Relaxed structures: SrPtTeO6

One point defect at a time was put into SrPtTeO6: Sr interstitial; Xe interstitial. The perfect cell has 27 atoms. Its lattice was held, and the atoms relaxed.

SrPtTeO6 (P312), relaxed in HSE06 (our DFT code):
{"group": "P312", "cell": {"a": 5.21, "c": 5.414}, "sites": [["O", "6l", 0.3738, 0.0098, 0.6974], ["Pt", "1d", "1/3", "2/3", 0.5], ["Sr", "1a", 0, 0, 0], ["Te", "1f", "2/3", "1/3", 0.5]]}

SrPtTeO6 (P312), relaxed in rMS-RPBEl (VASP):
{"group": "P312", "cell": {"a": 5.279, "c": 5.536}, "sites": [["O", "6l", 0.3733, 0.0078, 0.6978], ["Pt", "1d", "1/3", "2/3", 0.5], ["Sr", "1a", 0, 0, 0], ["Te", "1f", "2/3", "1/3", 0.5]]}

A neutral Sr interstitial in SrPtTeO6 (P312), 27-atom cell, relaxed in HSE06 (our DFT code):
28
Lattice="5.2097 0 5.4138 -2.6048 4.5117 5.4138 -2.6048 -4.5117 5.4138" pbc="T T T"
O -0.903 -1.442 3.623
O -0.996 1.563 3.672
O 1.991 0.064 3.879
Sr -0.087 -0.257 5.476
O -1.105 -3.377 6.625
O 0.967 -1.772 6.984
O -2.087 0.145 6.972
O 3.152 0.067 6.982
O 0.882 1.594 7.121
O -1.623 2.844 7.127
Pt -2.693 -1.594 7.864
Te 0.02 -3.088 8.035
Pt 2.576 -1.463 8.075
Te 2.565 1.498 8.105
Te -2.67 1.541 8.175
Pt 0.012 2.966 8.288
O -0.979 -1.729 8.97
O 1.886 0.042 9.148
O 1.555 -2.756 9.178
O -1.079 1.629 9.287
O 1.702 2.719 9.33
O -3.527 0.47 9.389
Sr -2.659 -1.216 10.731
Sr 2.267 -4.254 10.816
Sr 0.339 0.161 10.888
O 0.77 -1.779 12.314
O 1.015 1.764 12.425
O -1.581 -0.134 12.712

A neutral Sr interstitial in SrPtTeO6 (P312), 27-atom cell, relaxed in PBEsol (our DFT code):
28
Lattice="5.2345 0 5.3646 -2.6172 4.5332 5.3646 -2.6172 -4.5332 5.3646" pbc="T T T"
O -0.917 -1.435 3.602
O -0.959 1.578 3.643
O 1.991 0.057 3.883
Sr -0.084 -0.237 5.427
O -1.082 -3.421 6.513
O 0.978 -1.777 6.894
O -2.099 0.121 6.869
O 3.156 0.057 6.892
O 0.869 1.603 7.045
O -1.625 2.874 7.049
Pt -2.694 -1.601 7.783
Te 0.017 -3.103 7.964
Pt 2.584 -1.469 8
Te 2.579 1.506 8.039
Te -2.696 1.543 8.094
Pt 0.008 2.975 8.232
O -0.987 -1.7 8.896
O 1.57 -2.751 9.127
O 1.902 0.028 9.097
O -1.092 1.629 9.234
O -3.597 0.455 9.288
O 1.695 2.726 9.296
Sr -2.672 -1.19 10.641
Sr 2.275 -4.283 10.723
Sr 0.325 0.148 10.789
O 0.811 -1.789 12.175
O 1.006 1.789 12.268
O -1.556 -0.157 12.617

A neutral Sr interstitial in SrPtTeO6 (P312), 27-atom cell, relaxed in r2SCAN (our DFT code):
28
Lattice="5.2314 0 5.4035 -2.6157 4.5305 5.4035 -2.6157 -4.5305 5.4035" pbc="T T T"
O -0.9 -1.438 3.618
O -0.983 1.568 3.666
O 1.994 0.072 3.896
Sr -0.083 -0.239 5.468
O -1.083 -3.42 6.591
O -2.102 0.143 6.934
O 0.975 -1.79 6.953
O 3.153 0.07 6.954
O 0.881 1.596 7.108
O -1.63 2.858 7.103
Pt -2.699 -1.602 7.834
Te 0.024 -3.103 8.023
Pt 2.585 -1.469 8.06
Te 2.576 1.502 8.098
Te -2.691 1.548 8.151
Pt 0.009 2.974 8.289
O -0.978 -1.717 8.946
O 1.554 -2.753 9.187
O 1.903 0.041 9.152
O -3.582 0.468 9.345
O -1.101 1.621 9.286
O 1.709 2.719 9.345
Sr -2.663 -1.191 10.713
Sr 2.273 -4.286 10.801
Sr 0.333 0.153 10.867
O 0.775 -1.791 12.28
O 1.021 1.789 12.37
O -1.559 -0.141 12.714

A neutral Sr interstitial in SrPtTeO6 (P312), 27-atom cell, relaxed in rMS-RPBEl (VASP):
28
Lattice="5.2794 0 5.5358 -2.6397 4.5721 5.5358 -2.6397 -4.5721 5.5358" pbc="T T T"
O -0.918 -1.45 3.7
O -0.997 1.584 3.75
O 2.01 0.054 3.951
Sr -0.107 -0.308 5.615
O -1.093 -3.392 6.728
O 0.997 -1.797 7.144
O -2.132 0.117 7.135
O 3.192 0.058 7.143
O 0.89 1.61 7.273
O -1.641 2.88 7.281
Pt -2.736 -1.619 8.063
Te 0.014 -3.132 8.202
Pt 2.61 -1.483 8.262
Te 2.594 1.515 8.29
Te -2.709 1.558 8.371
Pt 0.012 3.003 8.461
O -1.004 -1.741 9.165
O 1.573 -2.783 9.382
O 1.911 0.034 9.357
O -1.086 1.662 9.498
O 1.712 2.757 9.542
O -3.578 0.483 9.619
Sr -2.696 -1.235 10.973
Sr 2.28 -4.267 11.069
Sr 0.373 0.18 11.146
O 0.808 -1.808 12.593
O 1.023 1.791 12.716
O -1.596 -0.144 12.991

A neutral Xe interstitial in SrPtTeO6 (P312), 27-atom cell, relaxed in HSE06 (our DFT code):
{"group": "R32", "cell": {"a": 9.023, "c": 16.241}, "sites": [["O", "18f", 0.0623, 0.1999, 0.9264], ["O", "18f", 0.0843, 0.2306, 0.2569], ["O", "18f", 0.1037, 0.8791, 0.6281], ["Pt", "3a", 0, 0, 0], ["Pt", "6c", 0, 0, 0.312], ["Sr", "9e", 0, 0.642, 0.5], ["Te", "9d", 0, 0.3279, 0], ["Xe", "3b", 0, 0, 0.5]]}

A neutral Xe interstitial in SrPtTeO6 (P312), 27-atom cell, relaxed in PBEsol (our DFT code):
{"group": "R32", "cell": {"a": 9.066, "c": 16.094}, "sites": [["O", "18f", 0.0594, 0.1971, 0.4237], ["O", "18f", 0.0837, 0.2299, 0.7543], ["O", "18f", 0.0996, 0.8748, 0.1294], ["Pt", "3b", 0, 0, 0.5], ["Pt", "6c", 0, 0, 0.1897], ["Sr", "9d", 0, 0.6419, 0], ["Te", "9e", 0, 0.3273, 0.5], ["Xe", "3a", 0, 0, 0]]}

A neutral Xe interstitial in SrPtTeO6 (P312), 27-atom cell, relaxed in r2SCAN (our DFT code):
{"group": "R32", "cell": {"a": 9.061, "c": 16.211}, "sites": [["O", "18f", 0.0582, 0.1979, 0.4244], ["O", "18f", 0.0841, 0.2326, 0.7553], ["O", "18f", 0.1013, 0.8754, 0.1299], ["Pt", "3b", 0, 0, 0.5], ["Pt", "6c", 0, 0, 0.1899], ["Sr", "9d", 0, 0.641, 0], ["Te", "9e", 0, 0.3272, 0.5], ["Xe", "3a", 0, 0, 0]]}

A neutral Xe interstitial in SrPtTeO6 (P312), 27-atom cell, relaxed in rMS-RPBEl (VASP):
{"group": "R32", "cell": {"a": 9.144, "c": 16.607}, "sites": [["O", "18f", 0.061, 0.1987, 0.9263], ["O", "18f", 0.0834, 0.2286, 0.2566], ["O", "18f", 0.1025, 0.8783, 0.628], ["Pt", "3a", 0, 0, 0], ["Pt", "6c", 0, 0, 0.3126], ["Sr", "9e", 0, 0.6394, 0.5], ["Te", "9d", 0, 0.328, 0], ["Xe", "3b", 0, 0, 0.5]]}
